Relaxed crystal structures

Ni3Bi2S2 (C2/m), relaxed in r2SCAN:
{"group": "C2/m", "cell": {"a": 11.117, "b": 8.07, "c": 7.937, "beta": 133.65}, "sites": [["Ni", "4e", 0.25, 0.25, 0], ["Ni", "4g", 0, 0.2308, 0], ["Ni", "4i", 0.4827, 0, 0.7117], ["Bi", "4i", 0.2474, 0, 0.2438], ["Bi", "4i", 0.2739, 0, 0.7819], ["S", "8j", 0.0171, 0.2309, 0.2893]]}

Ni3Bi2S2 (I213), relaxed in r2SCAN:
{"group": "I2_13", "cell": {"a": 7.994}, "sites": [["Ni", "12b", 0.2706, 0, 0.25], ["Bi", "8a", 0.0044, 0.0044, 0.0044], ["S", "8a", 0.2695, 0.2695, 0.2695]]}

Ni3Bi2S2 (R-3m), relaxed in r2SCAN:
{"group": "R-3m", "cell": {"a": 5.806, "c": 12.939}, "sites": [["Ni", "9d", 0.5, 0, 0.5], ["Bi", "3a", 0, 0, 0], ["Bi", "3b", 0, 0, 0.5], ["S", "6c", 0, 0, 0.2725]]}

Ni3Bi2S2 (Pmma), relaxed in r2SCAN:
{"group": "Pmma", "cell": {"a": 5.471, "b": 8.087, "c": 5.894}, "sites": [["Ni", "4g", 0, 0.238, 0], ["Ni", "2f", 0.25, 0.5, 0.3108], ["Bi", "2f", 0.25, 0.5, 0.7605], ["Bi", "2e", 0.25, 0, 0.7775], ["S", "4k", 0.25, 0.2346, 0.2868]]}

Ni3Bi2S2 (Pmmn), relaxed in r2SCAN:
{"group": "Pmmn", "origin": 2, "cell": {"a": 5.496, "b": 7.99, "c": 5.812}, "sites": [["Ni", "4c", 0, 0, 0], ["Ni", "2b", 0.25, 0.75, 0.308], ["Bi", "2b", 0.25, 0.75, 0.7697], ["Bi", "2a", 0.25, 0.25, 0.7494], ["S", "4e", 0.25, 0.0192, 0.2873]]}

Ni3Bi2S2 (C2/m), relaxed in r2SCAN:
{"group": "C2/m", "cell": {"a": 10.922, "b": 8.094, "c": 5.821, "beta": 90.54}, "sites": [["Ni", "4e", 0.25, 0.25, 0], ["Ni", "4g", 0, 0.2657, 0], ["Ni", "4i", 0.1291, 0, 0.299], ["Bi", "4i", 0.1235, 0, 0.7634], ["Bi", "4i", 0.6238, 0, 0.7559], ["S", "8j", 0.1266, 0.2652, 0.2879]]}

Ni3Bi2S2 (C2/c), relaxed in r2SCAN:
{"group": "C2/c", "cell": {"a": 7.897, "b": 8.05, "c": 7.947, "beta": 92.67}, "sites": [["Ni", "4a", 0, 0, 0], ["Ni", "4d", 0.25, 0.25, 0.5], ["Ni", "4e", 0, 0.7198, 0.25], ["Bi", "8f", 0.2483, 0.987, 0.2592], ["S", "8f", 0.9769, 0.7328, 0.978]]}

Ni3Bi2S2 (Cmcm), no spin, relaxed in r2SCAN:
{"group": "Cmcm", "cell": {"a": 7.981, "b": 11.51, "c": 5.613}, "sites": [["Ni", "8d", 0.25, 0.25, 0], ["Ni", "4c", 0, 0.3855, 0.25], ["Bi", "4c", 0, 0.1412, 0.25], ["Bi", "4c", 0, 0.6241, 0.25], ["S", "8g", 0.2717, 0.3933, 0.25]]}

Ni3Bi2S2 (Cmcm), no spin, relaxed in r2SCAN:
{"group": "Cmcm", "cell": {"a": 8.101, "b": 11.366, "c": 5.567}, "sites": [["Ni", "8e", 0.2586, 0, 0], ["Ni", "4c", 0, 0.1488, 0.25], ["Bi", "4c", 0, 0.8847, 0.25], ["Bi", "4c", 0, 0.385, 0.25], ["S", "8g", 0.2656, 0.1465, 0.25]]}

Ni3Bi2S2 (R-3m), relaxed in r2SCAN:
{"group": "R-3m", "cell": {"a": 5.174, "c": 20.205}, "sites": [["Ni", "9e", 0.5, 0, 0], ["Bi", "6c", 0, 0, 0.0725], ["S", "6c", 0, 0, 0.412]]}

Ni3Bi2S2 (Imma), no spin, relaxed in r2SCAN:
{"group": "Imma", "cell": {"a": 5.719, "b": 15.977, "c": 5.545}, "sites": [["Ni", "8g", 0.25, 0.1152, 0.25], ["Ni", "4e", 0, 0.25, 0.5606], ["Bi", "4e", 0, 0.25, 0.0287], ["Bi", "4a", 0, 0, 0], ["S", "8h", 0, 0.1155, 0.5466]]}

Ni3Bi2S2 (F222), relaxed in r2SCAN:
{"group": "F222", "cell": {"a": 7.819, "b": 8.237, "c": 16.072}, "sites": [["Ni", "8g", 0, 0, 0.1297], ["Ni", "8h", 0.25, 0.25, 0.37], ["Ni", "8f", 0, 0.7165, 0], ["Bi", "8e", 0.2415, 0, 0], ["Bi", "8i", 0.25, 1.0286, 0.25], ["S", "16k", 0.9731, 0.7357, 0.8672]]}
